Relaxed structures from a DFT study of Mg at the (10-11)[1-210] symmetric tilt grain boundary in hcp Ru

They can include metastable forms and reference structures, such as a clean host or a free molecule. Learned potentials proposed many of the starting structures, and made any amorphous part.

A bicrystal and its third vector (MgRu139), relaxed in r2SCAN:
140
Lattice="6.7603 -4.8633 0 6.7603 4.8633 0 0 0 28.8954" pbc="T T T"
Ru 6.082 -2.67 0
Ru 8.789 -2.667 0
Ru 2.025 -0.426 0
Ru 4.73 -0.428 0
Ru 7.434 -0.428 0
Ru 10.139 -0.426 0
Ru 12.842 -0.426 0
Ru 4.73 2.195 0
Ru 7.434 2.195 0
Ru 10.136 2.196 0
Ru 7.434 -4.098 1.887
Ru 3.378 0.765 1.888
Ru 6.082 0.765 1.888
Ru 8.786 0.765 1.888
Ru 11.49 0.766 1.887
Ru 4.73 -1.519 2.277
Ru 7.434 -1.519 2.277
Ru 10.138 -1.52 2.275
Ru 6.082 3.341 2.276
Ru 8.787 3.344 2.276
Ru 6.082 -3.008 3.979
Ru 8.787 -3.01 3.976
Ru 4.73 1.854 3.976
Ru 7.435 1.854 3.975
Ru 10.138 1.853 3.976
Ru 0.672 -0.393 4.296
Ru 3.378 -0.394 4.296
Ru 6.082 -0.394 4.297
Ru 8.786 -0.394 4.296
Ru 11.492 -0.393 4.296
Ru 4.73 -1.88 6.017
Ru 7.434 -1.88 6.017
Ru 10.14 -1.878 6.018
Ru 6.082 2.984 6.022
Ru 8.785 2.985 6.018
Ru 6.082 -4.126 6.364
Ru 2.026 0.74 6.362
Ru 4.731 0.742 6.363
Ru 7.433 0.742 6.363
Ru 10.139 0.74 6.362
Ru 6.083 -0.759 8.077
Ru 3.377 -0.749 8.066
Ru 8.788 -0.75 8.066
Ru 11.488 -0.749 8.066
Ru 7.437 4.114 8.066
Ru 4.728 -2.992 8.412
Ru 7.437 -2.992 8.412
Ru 3.377 1.867 8.413
Ru 6.083 1.861 8.419
Ru 8.788 1.867 8.413
Ru 2.025 0.388 10.143
Ru 4.728 0.381 10.125
Ru 7.437 0.381 10.125
Ru 10.14 0.388 10.143
Ru 12.843 0.37 10.142
Ru 3.375 -1.866 10.453
Ru 6.082 -1.87 10.463
Ru 8.79 -1.866 10.453
Ru 4.725 2.994 10.455
Ru 7.44 2.994 10.455
Ru 4.724 -3.371 12.142
Ru 7.441 -3.37 12.142
Ru 3.371 1.516 12.178
Ru 6.083 1.499 12.151
Ru 8.795 1.516 12.178
Ru 4.726 -0.735 12.502
Ru 7.44 -0.735 12.502
Ru 2.03 -0.786 12.561
Ru 10.135 -0.786 12.56
Ru 6.083 4.089 12.551
Ru 3.33 -2.24 14.448
Mg 6.082 -2.2 14.448
Ru 8.835 -2.24 14.448
Ru 0.666 0.381 14.448
Ru 3.399 0.373 14.447
Ru 8.766 0.373 14.448
Ru 11.499 0.381 14.448
Ru 6.082 0.454 14.448
Ru 4.701 2.643 14.448
Ru 7.464 2.643 14.449
Ru 2.03 -0.787 16.335
Ru 10.135 -0.787 16.335
Ru 6.082 4.089 16.345
Ru 4.725 -0.735 16.394
Ru 7.439 -0.735 16.394
Ru 3.37 1.517 16.718
Ru 6.082 1.5 16.744
Ru 8.794 1.517 16.718
Ru 4.724 -3.37 16.754
Ru 7.441 -3.37 16.754
Ru 3.374 -1.866 18.443
Ru 6.082 -1.87 18.433
Ru 8.79 -1.866 18.443
Ru 4.724 2.994 18.441
Ru 7.44 2.994 18.44
Ru 2.025 0.387 18.752
Ru 4.728 0.38 18.771
Ru 7.436 0.38 18.771
Ru 10.139 0.387 18.752
Ru 12.842 0.369 18.754
Ru 4.728 -2.993 20.483
Ru 7.436 -2.993 20.483
Ru 3.376 1.866 20.482
Ru 6.082 1.86 20.476
Ru 8.788 1.866 20.482
Ru 3.377 -0.751 20.83
Ru 6.082 -0.76 20.819
Ru 8.787 -0.75 20.83
Ru 11.488 -0.75 20.83
Ru 7.436 4.114 20.83
Ru 6.082 -4.125 22.531
Ru 2.026 0.741 22.534
Ru 4.731 0.742 22.533
Ru 7.434 0.742 22.533
Ru 10.139 0.741 22.534
Ru 4.73 -1.879 22.879
Ru 7.434 -1.879 22.879
Ru 10.14 -1.878 22.878
Ru 6.082 2.985 22.875
Ru 8.785 2.986 22.877
Ru 0.673 -0.393 24.6
Ru 3.378 -0.393 24.6
Ru 6.082 -0.394 24.599
Ru 8.786 -0.393 24.6
Ru 11.492 -0.393 24.6
Ru 6.082 -3.009 24.917
Ru 8.787 -3.01 24.92
Ru 4.73 1.854 24.92
Ru 7.434 1.854 24.92
Ru 10.138 1.853 24.92
Ru 4.73 -1.52 26.619
Ru 7.434 -1.52 26.619
Ru 10.138 -1.521 26.62
Ru 6.082 3.34 26.62
Ru 8.787 3.342 26.62
Ru 7.434 -4.098 27.01
Ru 3.378 0.765 27.008
Ru 6.082 0.765 27.008
Ru 8.786 0.765 27.008
Ru 11.49 0.766 27.01

A bicrystal and its third vector (MgRu83), relaxed in r2SCAN:
84
Lattice="4.0562 -4.8633 0 4.0562 4.8633 0 0 0 28.9139" pbc="T T T"
Ru 3.38 -2.663 0.002
Ru 2.028 -0.419 0.001
Ru 4.732 -0.419 0.001
Ru 7.436 -0.424 0.001
Ru 2.023 2.201 0.002
Ru 4.737 2.2 0.002
Ru 0.677 0.773 1.889
Ru 3.38 0.77 1.889
Ru 6.083 0.773 1.889
Ru 2.027 -1.514 2.276
Ru 4.733 -1.514 2.276
Ru 3.38 3.351 2.279
Ru 3.38 -3.002 3.975
Ru 2.026 1.86 3.979
Ru 4.734 1.86 3.979
Ru 0.675 -0.388 4.296
Ru 3.38 -0.387 4.297
Ru 6.085 -0.388 4.296
Ru 2.027 -1.873 6.02
Ru 4.734 -1.873 6.021
Ru 3.38 2.99 6.02
Ru 2.029 0.746 6.364
Ru 4.731 0.746 6.364
Ru 7.436 0.745 6.362
Ru 0.678 -0.742 8.068
Ru 3.38 -0.75 8.075
Ru 6.083 -0.742 8.068
Ru 4.732 -2.983 8.411
Ru 3.38 1.862 8.421
Ru 6.085 1.88 8.411
Ru 2.022 0.39 10.137
Ru 4.739 0.39 10.137
Ru 7.437 0.384 10.138
Ru 3.38 -1.863 10.464
Ru 6.088 -1.863 10.452
Ru 4.728 3 10.452
Ru 4.736 -3.357 12.146
Ru 6.081 1.507 12.146
Ru 3.38 1.503 12.181
Ru 2.02 -0.742 12.521
Ru 4.74 -0.742 12.521
Ru 7.436 -0.772 12.56
Mg 3.38 -2.232 14.459
Ru 6.13 -2.229 14.458
Ru 0.674 0.37 14.458
Ru 3.38 0.411 14.459
Ru 6.086 0.37 14.458
Ru 4.686 2.635 14.458
Ru 7.436 -0.772 16.357
Ru 2.02 -0.742 16.396
Ru 4.74 -0.742 16.396
Ru 3.38 1.503 16.736
Ru 4.736 -3.357 16.771
Ru 6.08 1.506 16.77
Ru 3.38 -1.863 18.453
Ru 6.088 -1.863 18.465
Ru 4.728 3 18.465
Ru 2.022 0.39 18.78
Ru 4.739 0.39 18.78
Ru 7.436 0.384 18.779
Ru 4.732 -2.983 20.506
Ru 3.38 1.862 20.496
Ru 6.084 1.88 20.506
Ru 0.677 -0.742 20.849
Ru 3.38 -0.75 20.842
Ru 6.083 -0.742 20.849
Ru 2.029 0.746 22.553
Ru 4.731 0.746 22.553
Ru 7.436 0.745 22.555
Ru 2.026 -1.873 22.896
Ru 4.734 -1.873 22.896
Ru 3.38 2.99 22.897
Ru 0.675 -0.388 24.621
Ru 3.38 -0.387 24.62
Ru 6.085 -0.388 24.621
Ru 3.38 -3.002 24.942
Ru 2.026 1.86 24.938
Ru 4.734 1.86 24.938
Ru 2.027 -1.514 26.641
Ru 4.733 -1.514 26.641
Ru 3.38 3.351 26.637
Ru 0.677 0.773 27.028
Ru 3.38 0.77 27.028
Ru 6.083 0.773 27.028

A bicrystal and its third vector (MgRu27), relaxed in r2SCAN:
28
Lattice="2.7041 0 0 -1.352 4.8633 0 0 0.0001 29.056" pbc="T T T"
Ru 2.025 2.204 0.001
Ru 0.673 4.448 0.001
Ru 0.673 0.781 1.889
Ru 0.673 3.358 2.278
Ru 2.025 1.87 3.979
Ru -0.679 4.483 4.294
Ru 0.673 3.001 6.023
Ru 2.025 0.76 6.362
Ru -0.679 4.138 8.072
Ru 0.673 1.887 8.417
Ru 2.025 0.395 10.149
Ru -0.679 3.003 10.449
Ru 0.673 1.514 12.162
Ru 0.673 4.166 12.501
Ru 0.672 0.218 14.529
Mg -0.679 2.502 14.529
Ru 0.673 4.166 16.557
Ru 0.673 1.514 16.897
Ru -0.679 3.003 18.609
Ru 2.025 0.396 18.91
Ru 0.673 1.887 20.641
Ru -0.679 4.138 20.987
Ru 2.025 0.76 22.697
Ru 0.673 3.001 23.036
Ru -0.679 4.483 24.764
Ru 2.025 1.87 25.079
Ru 0.673 3.358 26.78
Ru 0.673 0.781 27.169
